Relaxed crystal structures

Sn4As3 (R-3m), relaxed in PBE:
{"group": "R-3m", "cell": {"a": 4.15, "c": 36.817}, "sites": [["Sn", "6c", 0, 0, 0.1349], ["Sn", "6c", 0, 0, 0.2893], ["As", "3a", 0, 0, 0], ["As", "6c", 0, 0, 0.4297]]}

Bi2SnTe4 (R-3m), relaxed in PBE:
{"group": "R-3m", "cell": {"a": 4.473, "c": 42.65}, "sites": [["Sn", "3a", 0, 0, 0], ["Bi", "6c", 0, 0, 0.4255], ["Te", "6c", 0, 0, 0.1321], ["Te", "6c", 0, 0, 0.2895]]}

CaLu2Te4 (R-3m), relaxed in PBE:
{"group": "R-3m", "cell": {"a": 4.361, "c": 44.324}, "sites": [["Ca", "3a", 0, 0, 0], ["Lu", "6c", 0, 0, 0.4206], ["Te", "6c", 0, 0, 0.1218], ["Te", "6c", 0, 0, 0.2902]]}

Ag2Ba2Se3 (R-3m), relaxed in PBE:
{"group": "R-3m", "cell": {"a": 4.612, "c": 34.005}, "sites": [["Se", "3a", 0, 0, 0], ["Ba", "6c", 0, 0, 0.3909], ["Ag", "6c", 0, 0, 0.1382], ["Se", "6c", 0, 0, 0.2199]]}

CaLa2As2I2 (R-3m), relaxed in PBE:
{"group": "R-3m", "cell": {"a": 4.444, "c": 45.263}, "sites": [["Ca", "3a", 0, 0, 0], ["La", "6c", 0, 0, 0.4059], ["I", "6c", 0, 0, 0.1194], ["As", "6c", 0, 0, 0.2942]]}

La2MgAs2I2 (R-3m), relaxed in PBE:
{"group": "R-3m", "cell": {"a": 4.409, "c": 43.622}, "sites": [["Mg", "3a", 0, 0, 0], ["La", "6c", 0, 0, 0.4019], ["I", "6c", 0, 0, 0.1175], ["As", "6c", 0, 0, 0.2993]]}

Tl2Sr2Se3 (R-3m), relaxed in PBE:
{"group": "R-3m", "cell": {"a": 4.456, "c": 40.454}, "sites": [["Se", "3a", 0, 0, 0], ["Sr", "6c", 0, 0, 0.2884], ["Tl", "6c", 0, 0, 0.1314], ["Se", "6c", 0, 0, 0.4227]]}

Tl2Ca2Se3 (R-3m), relaxed in PBE:
{"group": "R-3m", "cell": {"a": 4.271, "c": 40.566}, "sites": [["Se", "3a", 0, 0, 0], ["Ca", "6c", 0, 0, 0.2913], ["Tl", "6c", 0, 0, 0.1278], ["Se", "6c", 0, 0, 0.4169]]}

Ag2Ba2Te2S (R-3m), relaxed in PBE:
{"group": "R-3m", "cell": {"a": 4.736, "c": 34.792}, "sites": [["S", "3a", 0, 0, 0], ["Ba", "6c", 0, 0, 0.3847], ["Ag", "6c", 0, 0, 0.1363], ["Te", "6c", 0, 0, 0.2211]]}

Ba2Au2Te2S (R-3m), relaxed in PBE:
{"group": "R-3m", "cell": {"a": 4.718, "c": 36.447}, "sites": [["S", "3a", 0, 0, 0], ["Ba", "6c", 0, 0, 0.3829], ["Au", "6c", 0, 0, 0.1132], ["Te", "6c", 0, 0, 0.2187]]}

Ag2Ba2Se3 (R-3m), relaxed in PBE:
{"group": "R-3m", "cell": {"a": 4.53, "c": 34.86}, "sites": [["Se", "3a", 0, 0, 0], ["Ba", "6c", 0, 0, 0.2764], ["Ag", "6c", 0, 0, 0.1359], ["Se", "6c", 0, 0, 0.4466]]}

Ca2SnTe2I2 (R-3m), relaxed in PBE:
{"group": "R-3m", "cell": {"a": 4.538, "c": 46.025}, "sites": [["Sn", "3a", 0, 0, 0], ["Ca", "6c", 0, 0, 0.4147], ["I", "6c", 0, 0, 0.1196], ["Te", "6c", 0, 0, 0.2924]]}

Ba2Cu2Te2Se (R-3m), relaxed in PBE:
{"group": "R-3m", "cell": {"a": 4.569, "c": 35.072}, "sites": [["Se", "3a", 0, 0, 0], ["Ba", "6c", 0, 0, 0.3893], ["Cu", "6c", 0, 0, 0.1342], ["Te", "6c", 0, 0, 0.2133]]}
